Relaxed point defects in Cu2HgGeSe3S (Cm)

Each is one defect in a periodic cell, named by the atoms that it adds and removes. Nearby atoms may have rearranged, and its site needn't be the most stable one. Unless it was free, the lattice is the bulk crystal's, which may come from another functional.

One S vacancy (Cu12Ge6Hg6S5Se18), relaxed in r2SCAN:
47
Lattice="3.9905 8.1019 -5.4656 4.0843 8.1019 5.4622 12.0654 0 -5.4691" pbc="T T T"
Ge 14.2 8.1 -8.205
Se 10.088 5.936 -6.769
Se 14.091 6.246 -6.673
Se 14.099 9.958 -6.681
Cu 12.224 2.292 -5.783
Cu 16.225 10.253 -5.531
Cu 12.041 6.186 -5.388
Cu 12.067 10.048 -5.371
Cu 16.152 14.077 -5.4
Cu 8.165 6.023 -5.31
Cu 8.171 10.157 -5.31
Hg 4.406 8.07 -4.276
Se 12.306 12.206 -4.327
S 7.888 4.042 -4.22
Se 12.289 4.077 -4.235
S 11.944 8.111 -4.198
S 16.002 12.127 -4.244
Se 8.15 8.089 -4.111
Ge 6.114 4.11 -2.763
Ge 10.11 8.091 -2.823
Hg 14.162 8.058 -2.815
Ge 6.153 12.047 -2.777
Hg 10.074 12.076 -2.814
Ge 14.205 12.17 -2.831
Hg 18.153 12.222 -2.786
Hg 10.021 4.038 -2.729
Se 6.039 6.093 -1.516
Se 6.056 10.072 -1.52
Se 2.205 1.841 -1.306
Se 6.11 2.196 -1.284
Se 14.18 5.868 -1.297
Se 10.152 6.253 -1.266
Se 10.144 9.931 -1.264
Se 14.156 10.288 -1.309
Se 10.285 14.331 -1.321
Cu 8.255 13.862 -0.306
Cu 7.99 6.201 -0.128
Cu 7.989 9.953 -0.116
Cu 4.147 5.934 -0.049
Cu 12.145 10.204 0.078
Se 4.289 8.096 1.133
S 3.923 4.053 1.218
S 7.939 8.076 1.177
Se 12.4 8.089 1.217
Se 8.294 12.035 1.182
Ge 6.172 8.091 2.606
Hg 10.085 8.143 2.639
